Relaxed structures: Pm-3m CsPbBr3(110) on F-43m GaAs(110)

1 cell of CsPbBr3(110) on 2 of GaAs(110), with [001] along [001]; the film is strained by −3.9% and −3.9% in the plane and +4.1% along its normal. The learned potential PET-MAD placed the film on the substrate, for up to three pairs of terminations. DFT then relaxed up to 6 Å on each side of the interface, with the rest of the substrate held and the rest of the film rigid, and the same atoms of each slab alone.

The interface (24 As, 15 Br, 5 Cs, 24 Ga and 5 Pb atoms), relaxed in r2SCAN+rVV10:
73
Lattice="0 5.6497 0 -7.9899 0 0 0 0 57.6" pbc="T T F"
As -4.003 1.229 6.8
As -0.008 1.229 6.8
Ga -6 2.421 7.469
Ga -2.005 2.421 7.469
Ga -3.996 0.015 8.953
Ga -0.001 0.015 8.953
As -5.995 4.246 9.053
As -2 4.246 9.053
As -3.996 1.387 11.019
As -0.001 1.387 11.019
Ga -5.992 2.811 11.05
Ga -1.998 2.811 11.05
Ga -3.995 0 13.032
Ga 0 0 13.032
As -5.992 4.237 13.032
As -1.998 4.237 13.032
As -3.995 1.412 15.03
As 0 1.412 15.03
Ga -5.992 2.825 15.03
Ga -1.998 2.825 15.03
Ga -3.995 0 17.027
Ga 0 0 17.027
As -5.992 4.237 17.027
As -1.998 4.237 17.027
As -3.995 1.412 19.025
As 0 1.412 19.025
Ga -5.992 2.825 19.025
Ga -1.998 2.825 19.025
Ga -3.995 0 21.022
Ga 0 0 21.022
As -5.992 4.237 21.022
As -1.998 4.237 21.022
As -3.995 1.412 23.019
As 0 1.412 23.019
Ga -5.992 2.825 23.019
Ga -1.998 2.825 23.019
As -5.994 4.216 25.043
As -1.99 4.224 25.035
Ga -7.983 5.641 24.999
Ga -3.995 5.633 24.999
As -7.984 1.391 26.998
As -3.99 1.454 26.982
Ga -6.012 2.846 27.104
Ga -1.965 2.839 27.076
Ga -4.015 5.293 28.558
Ga -7.966 5.445 28.84
As -5.958 4.08 29.239
As -2.018 4.1 29.184
Br -7.964 1.434 30.776
Pb -2.746 2.269 31.744
Br -3.041 4.916 32.66
Cs -6.826 4.592 32.86
Br -4.925 1.923 34.24
Br -1.148 2.07 34.248
Pb -6.99 1.982 36.379
Br -6.99 4.806 36.379
Cs -2.995 4.806 36.379
Br -4.992 1.982 38.544
Br -0.998 1.982 38.544
Pb -2.995 1.982 40.709
Cs -6.99 4.806 40.709
Br -2.995 4.806 40.709
Br -4.992 1.982 42.874
Br -0.998 1.982 42.874
Pb -6.99 1.982 45.039
Br -6.99 4.806 45.039
Cs -2.995 4.806 45.039
Br -1.284 1.982 47.019
Br -5.045 1.979 47.245
Cs -6.946 4.809 48.745
Br -2.976 4.808 48.967
Pb -2.613 1.983 49.556
Br -0.111 1.982 50.776

The strained slab of Pm-3m CsPbBr3(110) alone (15 Br, 5 Cs and 5 Pb atoms), relaxed in r2SCAN+rVV10:
25
Lattice="0 5.6497 0 -7.9899 0 0 0 0 33.6" pbc="T T F"
Br -0.135 1.988 6.735
Pb -2.631 1.98 7.978
Br -2.973 4.804 8.548
Cs -6.963 4.802 8.747
Br -5.058 1.978 10.239
Br -1.29 1.981 10.507
Pb -6.979 1.983 12.468
Br -6.979 4.808 12.468
Cs -2.984 4.808 12.468
Br -4.982 1.983 14.633
Br -0.987 1.983 14.633
Pb -2.984 1.983 16.798
Cs -6.979 4.808 16.798
Br -2.984 4.808 16.798
Br -4.982 1.983 18.963
Br -0.987 1.983 18.963
Pb -6.979 1.983 21.128
Br -6.979 4.808 21.128
Cs -2.984 4.808 21.128
Br -1.273 1.983 23.108
Br -5.034 1.98 23.334
Cs -6.935 4.81 24.834
Br -2.965 4.809 25.056
Pb -2.602 1.984 25.645
Br -0.1 1.983 26.865
